Relaxed point defects in BaCu2Te2 (Pnma)

Each is one defect in a periodic cell, named by the atoms that it adds and removes. Nearby atoms may have rearranged, and its site needn't be the most stable one. Unless it was free, the lattice is the bulk crystal's, which may come from another functional.

One Te vacancy (Ba12Cu24Te23, charge +2), relaxed in r2SCAN:
59
Lattice="-10.1305 0 0 0 0 -11.4845 0 -13.3369 0" pbc="T T T"
Te -6.705 -7.72 -11.055
Te -6.714 -3.36 -11.061
Cu -9.348 -7.821 -10.97
Cu -9.347 -3.39 -10.968
Cu -9.897 -12.264 -10.906
Cu -5.585 -5.523 -10.184
Cu -5.348 -9.606 -10.088
Cu -5.355 -1.492 -10.054
Te -9.837 -10.058 -9.584
Te -9.868 -5.589 -9.551
Te -9.856 -1.122 -9.58
Ba -2.53 -7.759 -9.459
Ba -2.529 -3.38 -9.465
Ba -2.709 -12.248 -9.391
Ba -7.688 -12.243 -7.754
Ba -7.663 -7.771 -7.758
Ba -7.662 -3.375 -7.755
Te -4.844 -10.021 -7.652
Te -4.826 -5.565 -7.692
Te -4.834 -1.101 -7.627
Cu -0.517 -9.977 -7.069
Cu -0.521 -1.071 -7.064
Cu -0.517 -5.522 -7.039
Cu -4.266 -7.739 -6.264
Cu -4.265 -3.381 -6.26
Cu -4.249 -12.214 -6.232
Te -1.602 -12.198 -6.208
Te -1.597 -7.767 -6.231
Te -1.595 -3.301 -6.228
Te -8.523 -10.034 -5.264
Te -8.549 -5.588 -5.269
Cu -5.877 -5.562 -5.251
Te -8.528 -1.138 -5.26
Cu -5.867 -9.961 -5.192
Cu -5.87 -1.152 -5.185
Cu -9.614 -12.26 -4.506
Cu -9.615 -7.824 -4.436
Cu -9.614 -3.368 -4.433
Te -5.321 -12.222 -3.822
Te -5.296 -7.768 -3.826
Te -5.299 -3.345 -3.821
Ba -2.438 -1.132 -3.753
Ba -2.438 -9.955 -3.747
Ba -2.443 -5.542 -3.722
Ba -7.55 -5.542 -2.068
Ba -7.488 -9.943 -2.023
Ba -7.496 -1.145 -2.031
Te -0.154 -12.192 -1.941
Te -0.266 -7.775 -1.912
Te -0.267 -3.281 -1.908
Cu -4.189 -12.256 -1.55
Cu -4.541 -7.789 -1.32
Cu -4.539 -3.38 -1.318
Cu -0.868 -9.971 -0.512
Te -3.465 -5.578 -0.453
Cu -0.791 -5.511 -0.513
Cu -0.891 -1.056 -0.523
Te -3.583 -10.056 -0.447
Te -3.592 -1.103 -0.434

One Te vacancy (Ba12Cu24Te23, charge -2), relaxed in r2SCAN:
59
Lattice="-10.1305 0 0 0 0 -11.4845 0 -13.3369 0" pbc="T T T"
Cu -8.933 -12.575 -11.228
Cu -9.301 -7.821 -10.972
Te -6.612 -7.8 -11.001
Cu -9.329 -3.448 -10.995
Te -6.662 -3.286 -11.049
Cu -6.609 -12.194 -10.943
Cu -5.504 -0.968 -10.279
Cu -5.512 -10.229 -10.227
Cu -5.59 -5.523 -10.234
Te -9.84 -10.075 -9.661
Ba -2.702 -12.202 -9.56
Te -9.878 -5.606 -9.553
Te -9.923 -1.186 -9.606
Ba -2.592 -7.807 -9.484
Ba -2.6 -3.307 -9.507
Ba -7.615 -12.211 -8.009
Ba -7.655 -7.823 -7.772
Ba -7.672 -3.319 -7.802
Te -4.808 -9.939 -7.679
Te -4.824 -5.527 -7.71
Te -4.836 -1.08 -7.736
Cu -0.433 -9.97 -7.111
Cu -0.525 -1.068 -7.082
Cu -0.504 -5.51 -7.033
Cu -4.353 -12.182 -6.279
Te -1.618 -12.187 -6.283
Cu -4.269 -3.287 -6.276
Te -1.553 -7.755 -6.233
Cu -4.241 -7.743 -6.239
Te -1.592 -3.307 -6.219
Te -8.462 -10.074 -5.283
Te -8.46 -5.567 -5.297
Te -8.461 -1.091 -5.344
Cu -5.778 -1.05 -5.255
Cu -5.79 -10.121 -5.243
Cu -5.775 -5.577 -5.241
Cu -9.62 -12.273 -4.456
Cu -9.518 -7.828 -4.474
Cu -9.515 -3.327 -4.485
Te -5.182 -12.24 -3.785
Te -5.264 -7.788 -3.81
Te -5.262 -3.341 -3.828
Ba -2.418 -9.984 -3.736
Ba -2.426 -5.551 -3.735
Ba -2.416 -1.064 -3.749
Te -0.28 -12.185 -1.968
Te -0.163 -7.724 -1.973
Ba -7.456 -5.583 -2.024
Te -0.207 -3.297 -1.975
Ba -7.497 -1.054 -2.036
Ba -7.497 -10.169 -1.847
Cu -4.467 -7.748 -1.328
Cu -4.462 -3.374 -1.314
Cu -0.715 -5.501 -0.552
Cu -0.823 -1.062 -0.557
Te -3.471 -9.962 -0.494
Cu -0.851 -9.865 -0.55
Te -3.392 -5.557 -0.462
Te -3.534 -1.113 -0.508

One Te vacancy (Ba12Cu24Te23, charge +1, atomic moments summing to 0.3 μB), loosely relaxed in r2SCAN:
59
Lattice="-10.1305 0 0 0 0 -11.4845 0 -13.3369 0" pbc="T T T"
Cu -9.338 -7.82 -10.964
Te -6.689 -7.749 -11.025
Cu -9.342 -3.387 -10.966
Te -6.696 -3.332 -11.035
Cu -9.782 -12.266 -10.928
Cu -5.587 -5.522 -10.186
Cu -5.43 -9.795 -10.15
Cu -5.474 -1.255 -10.149
Te -9.861 -10.05 -9.578
Te -9.886 -5.588 -9.552
Te -9.88 -1.131 -9.572
Ba -2.576 -7.78 -9.454
Ba -2.582 -3.362 -9.459
Ba -2.701 -12.244 -9.413
Ba -7.645 -12.245 -7.874
Ba -7.675 -7.791 -7.751
Ba -7.679 -3.355 -7.75
Te -4.843 -10.023 -7.665
Te -4.834 -5.564 -7.684
Te -4.842 -1.115 -7.665
Cu -0.513 -9.977 -7.055
Cu -0.519 -5.522 -7.035
Cu -0.512 -1.063 -7.047
Cu -4.27 -7.747 -6.257
Cu -4.269 -3.372 -6.253
Cu -4.268 -12.237 -6.239
Te -1.614 -12.197 -6.206
Te -1.602 -7.765 -6.229
Te -1.599 -3.299 -6.23
Te -8.507 -10.042 -5.269
Te -8.533 -5.585 -5.266
Te -8.505 -1.129 -5.266
Cu -5.857 -9.965 -5.2
Cu -5.86 -5.56 -5.229
Cu -5.855 -1.147 -5.206
Cu -9.607 -12.261 -4.512
Cu -9.605 -7.826 -4.445
Cu -9.605 -3.364 -4.442
Te -5.316 -12.222 -3.809
Te -5.296 -7.774 -3.809
Te -5.3 -3.335 -3.809
Ba -2.438 -9.97 -3.742
Ba -2.436 -5.546 -3.717
Ba -2.441 -1.108 -3.741
Ba -7.534 -5.548 -2.05
Te -0.188 -12.198 -1.95
Ba -7.478 -10.023 -1.961
Ba -7.493 -1.069 -1.968
Te -0.237 -7.766 -1.924
Te -0.245 -3.285 -1.921
Cu -4.316 -12.26 -1.456
Cu -4.539 -7.808 -1.301
Cu -4.543 -3.379 -1.302
Te -3.533 -10.053 -0.455
Cu -0.82 -9.966 -0.519
Te -3.458 -5.582 -0.454
Cu -0.787 -5.509 -0.521
Cu -0.861 -1.058 -0.52
Te -3.55 -1.116 -0.448

One Te vacancy (Ba12Cu24Te23, charge -1, atomic moments summing to 0.5 μB), relaxed in r2SCAN:
59
Lattice="-10.1305 0 0 0 0 -11.4845 0 -13.3369 0" pbc="T T T"
Cu -8.931 -12.452 -11.087
Te -6.664 -3.308 -11.061
Cu -9.325 -7.839 -10.98
Te -6.644 -7.813 -11.029
Cu -9.324 -3.453 -10.986
Cu -6.535 -12.223 -10.9
Cu -5.516 -1.047 -10.252
Cu -5.522 -10.119 -10.232
Cu -5.589 -5.543 -10.238
Te -9.833 -10.1 -9.653
Te -9.899 -5.615 -9.561
Te -9.893 -1.161 -9.617
Ba -2.647 -12.213 -9.528
Ba -2.595 -7.814 -9.51
Ba -2.591 -3.327 -9.531
Ba -7.626 -12.227 -7.896
Ba -7.658 -7.803 -7.78
Ba -7.671 -3.332 -7.794
Te -4.809 -9.963 -7.709
Te -4.816 -5.531 -7.724
Te -4.827 -1.08 -7.73
Cu -0.432 -9.972 -7.112
Cu -0.511 -1.062 -7.083
Cu -0.526 -5.519 -7.031
Cu -4.343 -12.182 -6.295
Te -1.607 -12.187 -6.27
Cu -4.25 -7.734 -6.293
Cu -4.266 -3.289 -6.291
Te -1.565 -7.774 -6.246
Te -1.593 -3.292 -6.233
Te -8.467 -10.061 -5.274
Cu -5.795 -10.091 -5.252
Te -8.478 -5.576 -5.301
Cu -5.794 -5.562 -5.256
Te -8.474 -1.102 -5.313
Cu -5.785 -1.045 -5.248
Cu -9.513 -7.823 -4.474
Cu -9.531 -3.349 -4.488
Cu -9.614 -12.263 -4.447
Te -5.18 -12.225 -3.799
Te -5.27 -7.787 -3.844
Ba -2.425 -5.55 -3.758
Te -5.261 -3.327 -3.84
Ba -2.415 -1.081 -3.752
Ba -2.419 -9.983 -3.746
Te -0.178 -7.744 -1.968
Ba -7.468 -5.577 -2.044
Te -0.193 -3.278 -1.968
Ba -7.448 -1.054 -2
Te -0.206 -12.18 -1.916
Ba -7.427 -10.117 -1.903
Cu -4.5 -7.793 -1.334
Cu -4.461 -3.357 -1.324
Cu -0.735 -5.488 -0.575
Cu -0.83 -1.053 -0.566
Te -3.527 -10.029 -0.504
Cu -0.879 -9.877 -0.537
Te -3.418 -5.574 -0.479
Te -3.55 -1.08 -0.506

One Te vacancy (Ba12Cu24Te23, charge -3, atomic moments summing to 0.5 μB), relaxed in r2SCAN:
59
Lattice="-10.1305 0 0 0 0 -11.4845 0 -13.3369 0" pbc="T T T"
Cu -8.934 -12.565 -11.258
Cu -6.593 -12.23 -10.977
Cu -9.321 -7.826 -10.972
Te -6.625 -7.759 -11.023
Cu -9.334 -3.438 -10.985
Te -6.663 -3.332 -11.042
Cu -5.603 -10.21 -10.261
Cu -5.592 -0.967 -10.294
Cu -5.585 -5.524 -10.222
Ba -2.793 -12.212 -9.58
Te -9.904 -10.055 -9.638
Te -9.929 -1.176 -9.604
Ba -2.605 -7.823 -9.467
Te -9.882 -5.602 -9.545
Ba -2.61 -3.295 -9.486
Ba -7.57 -12.229 -8.157
Ba -7.659 -7.835 -7.79
Ba -7.659 -3.306 -7.808
Te -4.831 -9.939 -7.688
Te -4.815 -5.533 -7.701
Te -4.835 -1.113 -7.712
Cu -0.449 -9.97 -7.086
Cu -0.516 -1.068 -7.065
Cu -0.503 -5.505 -7.024
Cu -4.357 -12.182 -6.277
Te -1.633 -12.191 -6.294
Cu -4.27 -3.282 -6.258
Cu -4.25 -7.754 -6.234
Te -1.558 -7.742 -6.215
Te -1.589 -3.307 -6.207
Te -8.453 -10.083 -5.303
Te -8.444 -5.565 -5.316
Te -8.442 -1.082 -5.337
Cu -5.779 -10.131 -5.236
Cu -5.768 -5.578 -5.234
Cu -5.761 -1.054 -5.242
Cu -9.618 -12.272 -4.465
Cu -9.499 -7.829 -4.501
Cu -9.498 -3.325 -4.497
Te -5.168 -12.239 -3.772
Te -5.26 -7.785 -3.798
Te -5.252 -3.353 -3.804
Ba -2.413 -9.995 -3.73
Ba -2.429 -5.542 -3.718
Ba -2.404 -1.068 -3.734
Te -0.278 -12.183 -1.979
Te -0.143 -7.72 -1.995
Ba -7.448 -5.553 -2.041
Te -0.167 -3.301 -1.987
Ba -7.453 -1.037 -1.971
Ba -7.49 -10.144 -1.814
Cu -4.461 -7.737 -1.308
Cu -4.469 -3.386 -1.295
Cu -0.837 -9.842 -0.569
Cu -0.814 -1.07 -0.56
Te -3.467 -9.954 -0.492
Cu -0.7 -5.501 -0.548
Te -3.496 -1.149 -0.505
Te -3.371 -5.561 -0.446

One Ba vacancy (Ba11Cu24Te24, charge -2), loosely relaxed in r2SCAN:
59
Lattice="-10.1305 0 0 0 0 -11.4845 0 -13.3369 0" pbc="T T T"
Te -6.708 -7.762 -11.05
Te -6.709 -3.3 -11.058
Cu -9.404 -7.838 -10.953
Cu -9.412 -3.363 -10.953
Cu -9.324 -12.278 -10.928
Te -6.687 -12.2 -10.946
Cu -5.59 -9.964 -10.176
Cu -5.646 -5.518 -10.204
Cu -5.599 -1.079 -10.167
Te -9.908 -10.05 -9.552
Te -9.896 -5.585 -9.537
Te -9.915 -1.133 -9.542
Ba -2.624 -12.25 -9.445
Ba -2.603 -7.823 -9.445
Ba -2.61 -3.325 -9.446
Ba -7.669 -7.929 -7.779
Ba -7.665 -3.216 -7.781
Te -4.817 -10.013 -7.688
Te -4.836 -5.565 -7.704
Te -4.823 -1.111 -7.681
Cu -0.528 -9.97 -7.023
Cu -0.522 -5.516 -7.024
Cu -0.525 -1.066 -7.017
Cu -4.279 -12.226 -6.267
Cu -4.272 -7.811 -6.288
Cu -4.275 -3.313 -6.288
Te -1.62 -12.198 -6.187
Te -1.595 -7.742 -6.182
Te -1.599 -3.316 -6.179
Te -8.502 -10.078 -5.342
Cu -5.854 -10.041 -5.263
Te -8.477 -5.579 -5.326
Cu -5.814 -5.557 -5.255
Te -8.502 -1.085 -5.324
Cu -5.856 -1.071 -5.256
Cu -9.503 -7.853 -4.463
Cu -9.503 -3.324 -4.464
Cu -9.601 -12.256 -4.446
Te -5.266 -12.217 -3.804
Te -5.283 -7.783 -3.821
Te -5.281 -3.32 -3.819
Ba -2.436 -10.006 -3.731
Ba -2.445 -5.542 -3.721
Ba -2.444 -1.087 -3.73
Ba -7.515 -5.536 -2.055
Ba -7.526 -10.028 -2.038
Te -0.234 -7.737 -1.957
Te -0.241 -3.316 -1.958
Ba -7.53 -1.056 -2.037
Te -0.242 -12.201 -1.922
Cu -4.551 -7.821 -1.296
Cu -4.543 -3.373 -1.295
Cu -4.647 -12.263 -1.247
Te -3.459 -10.03 -0.475
Cu -0.795 -9.944 -0.499
Cu -0.796 -5.511 -0.509
Te -3.464 -1.142 -0.471
Cu -0.804 -1.097 -0.489
Te -3.46 -5.588 -0.444

One Cu vacancy (Ba12Cu23Te24, charge -1), relaxed in r2SCAN:
59
Lattice="-10.1305 0 0 0 0 -11.4845 0 -13.3369 0" pbc="T T T"
Te -6.708 -12.199 -11.021
Cu -9.341 -7.829 -10.964
Te -6.683 -7.752 -11.041
Cu -9.342 -3.381 -10.963
Te -6.686 -3.306 -11.044
Cu -9.426 -12.269 -10.947
Cu -5.592 -9.968 -10.207
Cu -5.595 -5.516 -10.194
Cu -5.593 -1.069 -10.212
Ba -2.624 -12.246 -9.466
Te -9.911 -10.019 -9.519
Te -9.905 -5.588 -9.547
Te -9.911 -1.158 -9.519
Ba -2.612 -7.808 -9.448
Ba -2.611 -3.349 -9.45
Ba -7.688 -3.348 -7.751
Ba -7.724 -12.243 -7.733
Te -4.859 -10.006 -7.694
Ba -7.686 -7.799 -7.749
Te -4.842 -5.57 -7.683
Te -4.86 -1.137 -7.7
Cu -0.516 -9.989 -6.971
Cu -0.521 -5.521 -7.024
Cu -0.521 -1.071 -6.971
Cu -4.298 -12.244 -6.312
Cu -4.275 -7.791 -6.261
Cu -4.278 -3.339 -6.262
Te -1.66 -12.205 -6.244
Te -1.613 -7.749 -6.192
Te -1.618 -3.322 -6.189
Te -8.529 -10.018 -5.285
Te -8.511 -5.583 -5.289
Te -8.542 -1.145 -5.286
Cu -5.881 -1.135 -5.253
Cu -5.87 -9.965 -5.248
Cu -5.847 -5.554 -5.228
Cu -9.546 -7.817 -4.449
Cu -9.545 -3.369 -4.449
Te -5.279 -12.217 -3.833
Te -5.274 -7.767 -3.807
Te -5.277 -3.326 -3.808
Ba -2.392 -10.009 -3.734
Ba -2.441 -5.542 -3.713
Ba -2.386 -1.073 -3.732
Ba -7.524 -9.995 -2.054
Ba -7.533 -1.073 -2.056
Ba -7.518 -5.535 -2.037
Te -0.177 -12.188 -1.923
Te -0.224 -7.748 -1.93
Te -0.224 -3.302 -1.929
Cu -4.541 -12.263 -1.301
Cu -4.542 -7.821 -1.294
Cu -4.541 -3.372 -1.295
Te -3.451 -10.029 -0.465
Cu -0.777 -9.98 -0.501
Cu -0.793 -5.509 -0.52
Te -3.453 -1.14 -0.469
Cu -0.785 -1.023 -0.497
Te -3.458 -5.585 -0.444

One interstitial Te atom (Ba12Cu24Te25, charge -2), loosely relaxed in r2SCAN:
61
Lattice="-10.1305 0 0 0 0 -11.4845 0 -13.3369 0" pbc="T T T"
Te -6.838 -7.797 -11.133
Te -6.275 -3.827 -11.075
Cu -8.953 -3.649 -11.069
Te -6.309 -11.825 -11.035
Cu -9.48 -7.905 -10.943
Cu -9.932 -12.555 -10.653
Te -8.212 -1.209 -10.373
Cu -5.31 -6.002 -10.271
Cu -5.382 -9.619 -10.241
Cu -5.68 -1.069 -10.183
Ba -3.13 -12.063 -9.481
Te -9.918 -10.133 -9.543
Te -9.884 -5.586 -9.533
Ba -2.949 -3.462 -9.503
Ba -2.49 -7.801 -9.38
Te -0.973 -0.999 -9.083
Ba -7.725 -12.321 -7.869
Ba -7.719 -7.822 -7.809
Ba -7.687 -3.341 -7.833
Te -4.884 -5.637 -7.666
Te -4.919 -9.877 -7.638
Te -4.896 -1.117 -7.638
Cu -0.533 -9.963 -7.052
Cu -0.524 -5.509 -7.024
Cu -0.425 -0.894 -6.569
Cu -4.374 -12.176 -6.267
Cu -4.25 -3.314 -6.292
Te -1.748 -12.062 -6.154
Cu -4.271 -7.733 -6.193
Te -1.585 -7.737 -6.186
Te -1.594 -3.307 -6.157
Te -8.522 -10.102 -5.313
Te -8.475 -5.583 -5.336
Cu -5.861 -9.962 -5.18
Cu -5.797 -5.658 -5.187
Te -8.392 -1.189 -5.171
Cu -5.717 -1.084 -5.171
Cu -9.705 -12.359 -4.562
Cu -9.517 -7.833 -4.555
Cu -9.517 -3.397 -4.356
Te -5.23 -3.393 -3.862
Te -5.243 -12.165 -3.802
Ba -2.371 -9.927 -3.671
Te -5.224 -7.804 -3.734
Ba -2.338 -5.538 -3.734
Ba -2.407 -1.076 -3.672
Ba -7.514 -10.058 -2.071
Ba -7.468 -5.581 -2.137
Te -0.088 -7.767 -2.026
Te -0.146 -12.248 -1.893
Ba -7.196 -1.108 -1.946
Te -0.15 -3.283 -1.847
Cu -4.363 -3.515 -1.421
Cu -4.38 -12.081 -1.344
Cu -4.58 -7.777 -1.134
Cu -0.655 -9.96 -0.56
Cu -0.564 -5.598 -0.561
Te -3.256 -9.881 -0.496
Te -3.208 -5.679 -0.504
Te -3.653 -1.149 -0.526
Cu -1.022 -1.044 -0.387

One interstitial Te atom (Ba12Cu24Te25, charge -1, atomic moments summing to 0.6 μB), loosely relaxed in r2SCAN:
61
Lattice="-10.1305 0 0 0 0 -11.4845 0 -13.3369 0" pbc="T T T"
Te -6.651 -7.783 -11.076
Cu -9.042 -3.842 -11.139
Te -6.301 -3.585 -11.095
Te -6.348 -12.081 -11.045
Cu -9.325 -7.917 -10.971
Cu -10.068 -12.44 -10.751
Te -8.671 -1.381 -10.486
Cu -5.346 -5.776 -10.227
Cu -5.689 -9.857 -10.022
Cu -6.053 -1.162 -10.02
Te -9.909 -10.074 -9.56
Ba -3.231 -12.06 -9.468
Te -9.872 -5.678 -9.529
Ba -2.698 -3.399 -9.47
Ba -2.556 -7.792 -9.431
Te -0.852 -0.711 -8.735
Ba -7.84 -12.36 -7.888
Ba -7.696 -7.841 -7.799
Ba -7.71 -3.399 -7.839
Te -4.819 -5.549 -7.687
Te -4.922 -1.123 -7.679
Te -4.909 -9.868 -7.563
Cu -0.604 -9.957 -7.083
Cu -0.496 -5.459 -6.994
Cu -4.272 -3.291 -6.266
Cu -0.435 -0.862 -6.284
Cu -4.483 -12.184 -6.224
Te -1.542 -7.703 -6.211
Cu -4.187 -7.637 -6.236
Te -1.617 -3.297 -6.155
Te -1.851 -11.999 -6.109
Te -8.546 -10.125 -5.317
Te -8.428 -5.638 -5.339
Cu -5.908 -10.109 -5.162
Cu -5.764 -5.604 -5.23
Te -8.311 -1.237 -5.169
Cu -5.662 -1.079 -5.186
Cu -9.709 -12.413 -4.66
Cu -9.501 -7.857 -4.501
Cu -9.521 -3.458 -4.504
Te -5.252 -7.814 -3.825
Te -5.206 -3.374 -3.817
Te -5.239 -12.212 -3.721
Ba -2.378 -9.891 -3.654
Ba -2.357 -5.538 -3.722
Ba -2.43 -1.049 -3.667
Ba -7.406 -5.599 -2.125
Te -0.077 -12.151 -2.016
Ba -7.446 -10.037 -2.031
Te -0.069 -7.777 -1.985
Te -0.084 -3.378 -2.007
Ba -7.262 -1.126 -1.996
Cu -4.288 -3.365 -1.366
Cu -4.332 -12.206 -1.266
Cu -4.457 -7.734 -1.341
Cu -0.647 -1.055 -0.779
Cu -0.718 -9.976 -0.55
Cu -0.596 -5.599 -0.575
Te -3.329 -9.894 -0.49
Te -3.237 -5.613 -0.494
Te -3.258 -1.133 -0.471

One interstitial Ba atom (Ba13Cu24Te24, charge +2), loosely relaxed in r2SCAN:
61
Lattice="-10.1305 0 0 0 0 -11.4845 0 -13.3369 0" pbc="T T T"
Cu -9.152 -11.411 -11.36
Cu -9.077 -4.192 -11.262
Te -6.725 -12.209 -11.065
Te -6.641 -3.372 -11.058
Cu -9.328 -7.908 -10.967
Te -6.643 -7.818 -11.048
Cu -5.571 -5.609 -10.181
Cu -5.671 -1.093 -10.188
Cu -5.604 -10.013 -10.129
Te -9.92 -5.732 -9.459
Te -9.959 -10 -9.431
Ba -2.638 -7.797 -9.4
Ba -2.553 -3.453 -9.361
Ba -2.585 -12.22 -9.231
Te -10.129 -1.178 -8.699
Ba -7.623 -7.869 -7.781
Ba -7.683 -3.432 -7.773
Ba -7.647 -12.329 -7.746
Te -4.791 -10.07 -7.671
Te -4.784 -5.599 -7.695
Te -4.786 -1.19 -7.747
Cu -0.515 -10.039 -6.871
Cu -0.44 -5.515 -6.894
Cu -4.35 -12.352 -6.295
Cu -4.237 -7.824 -6.297
Cu -4.27 -3.381 -6.28
Te -1.56 -7.771 -6.213
Cu -0.433 -1.043 -6.237
Te -1.639 -3.389 -6.066
Te -1.721 -12.148 -6.023
Te -8.436 -10.104 -5.334
Cu -5.794 -10.025 -5.277
Te -8.413 -5.704 -5.315
Cu -5.773 -5.604 -5.298
Cu -5.592 -1.158 -5.283
Te -8.231 -1.302 -5.121
Cu -9.523 -12.45 -4.826
Cu -9.516 -3.488 -4.579
Cu -9.53 -7.906 -4.472
Te -5.252 -7.787 -3.874
Te -5.173 -12.182 -3.824
Te -5.16 -3.427 -3.826
Ba -2.459 -9.876 -3.719
Ba -2.402 -5.677 -3.702
Ba -2.412 -1.175 -3.64
Te -0.042 -11.961 -2.261
Ba -7.347 -9.903 -2.158
Ba -6.912 -1.172 -2.175
Ba -7.385 -5.627 -2.137
Te -0.161 -3.639 -2.085
Te -0.172 -7.835 -1.943
Cu -4.553 -7.724 -1.366
Cu -4.274 -3.371 -1.373
Cu -4.634 -12.192 -1.252
Cu -2.203 -12.122 -1.032
Cu -0.785 -5.724 -0.502
Te -3.517 -9.965 -0.396
Cu -0.88 -9.875 -0.438
Te -3.426 -5.59 -0.416
Te -3.385 -1.076 -0.344
Ba -9.753 -1.124 -0.198

One interstitial Ba atom (Ba13Cu24Te24, charge +1, atomic moments summing to 0.5 μB), loosely relaxed in r2SCAN:
61
Lattice="-10.1305 0 0 0 0 -11.4845 0 -13.3369 0" pbc="T T T"
Cu -9.46 -11.556 -11.289
Cu -9.048 -4.196 -11.301
Te -6.83 -12.234 -11.083
Te -6.629 -7.798 -11.058
Te -6.626 -3.378 -11.071
Cu -9.318 -7.785 -10.989
Cu -5.502 -5.605 -10.194
Cu -5.666 -1.075 -10.209
Cu -5.681 -10.052 -10.137
Te -9.899 -9.885 -9.417
Ba -2.622 -7.792 -9.394
Te -9.915 -5.674 -9.441
Ba -2.57 -3.425 -9.344
Ba -2.541 -12.222 -9.237
Te -10.098 -1.209 -8.672
Ba -7.666 -12.311 -7.781
Ba -7.586 -7.842 -7.791
Ba -7.654 -3.43 -7.782
Te -4.788 -1.16 -7.751
Te -4.792 -10.049 -7.695
Te -4.776 -5.594 -7.692
Cu -0.51 -10.029 -6.897
Cu -0.512 -5.517 -6.879
Cu -4.361 -12.282 -6.274
Cu -4.254 -7.824 -6.28
Cu -4.314 -3.372 -6.285
Te -1.586 -7.782 -6.186
Cu -0.448 -1.068 -6.23
Te -1.727 -12.152 -6.043
Te -1.68 -3.385 -6.044
Te -8.412 -10.092 -5.354
Cu -5.777 -10.051 -5.294
Te -8.415 -5.696 -5.345
Cu -5.773 -5.609 -5.29
Cu -5.579 -1.152 -5.282
Te -8.208 -1.292 -5.172
Cu -9.517 -12.446 -4.894
Cu -9.521 -3.468 -4.648
Cu -9.521 -7.906 -4.517
Te -5.255 -7.821 -3.858
Te -5.184 -12.204 -3.793
Te -5.176 -3.421 -3.818
Ba -2.427 -9.936 -3.668
Ba -2.437 -5.666 -3.695
Ba -2.404 -1.152 -3.62
Te -10.094 -12.072 -2.384
Ba -7.367 -5.637 -2.168
Ba -6.989 -1.151 -2.179
Ba -7.384 -9.946 -2.12
Te -0.126 -3.684 -2.143
Te -0.156 -7.842 -1.972
Cu -4.445 -12.254 -1.252
Cu -4.537 -7.736 -1.344
Cu -4.44 -3.377 -1.294
Cu -1.914 -12.079 -0.796
Cu -0.749 -5.73 -0.496
Te -3.522 -9.994 -0.382
Cu -0.894 -9.767 -0.374
Te -3.393 -5.583 -0.428
Te -3.367 -1.105 -0.351
Ba -9.863 -1.171 -0.216

One interstitial Cu atom (Ba12Cu25Te24, charge +1), loosely relaxed in r2SCAN:
61
Lattice="-10.1305 0 0 0 0 -11.4845 0 -13.3369 0" pbc="T T T"
Te -6.639 -12.203 -11.078
Te -6.7 -7.772 -11.062
Te -6.632 -3.329 -11.08
Cu -9.333 -12.356 -10.987
Cu -9.343 -7.831 -10.984
Cu -9.329 -3.293 -10.998
Cu -7.889 -1.107 -10.511
Cu -5.58 -9.925 -10.16
Cu -5.59 -5.607 -10.159
Cu -5.43 -1.08 -10.231
Te -9.887 -10.069 -9.589
Te -9.883 -5.555 -9.599
Ba -2.662 -12.191 -9.466
Ba -2.598 -7.795 -9.497
Ba -2.672 -3.414 -9.466
Te -10.101 -1.152 -9.399
Ba -7.709 -7.797 -7.789
Ba -7.667 -3.386 -7.754
Ba -7.658 -12.201 -7.75
Te -4.846 -10.003 -7.675
Te -4.852 -5.583 -7.674
Te -4.823 -1.125 -7.695
Cu -0.537 -9.966 -7.071
Cu -0.54 -5.521 -7.088
Cu -0.527 -1.068 -6.82
Cu -4.283 -12.234 -6.271
Cu -4.268 -7.785 -6.265
Cu -4.281 -3.345 -6.272
Te -1.636 -12.172 -6.199
Te -1.603 -7.751 -6.226
Te -1.628 -3.329 -6.203
Te -8.544 -10.025 -5.305
Te -8.546 -5.59 -5.315
Te -8.491 -1.14 -5.319
Cu -5.798 -1.102 -5.253
Cu -5.879 -9.976 -5.244
Cu -5.881 -5.579 -5.243
Cu -9.608 -12.264 -4.475
Cu -9.612 -7.814 -4.46
Cu -9.608 -3.371 -4.474
Te -5.288 -12.194 -3.831
Te -5.306 -7.773 -3.83
Te -5.296 -3.342 -3.838
Ba -2.47 -9.967 -3.726
Ba -2.468 -5.561 -3.73
Ba -2.467 -1.097 -3.73
Ba -7.462 -1.089 -2.19
Ba -7.543 -9.969 -2.056
Ba -7.538 -5.553 -2.057
Te -0.236 -3.301 -1.951
Te -0.233 -12.194 -1.945
Te -0.269 -7.748 -1.946
Cu -4.45 -3.331 -1.362
Cu -4.463 -12.265 -1.346
Cu -4.551 -7.807 -1.326
Te -3.498 -10.015 -0.463
Cu -0.818 -9.948 -0.541
Te -3.508 -5.576 -0.462
Cu -0.822 -5.508 -0.547
Te -3.389 -1.126 -0.46
Cu -0.663 -1.066 -0.516
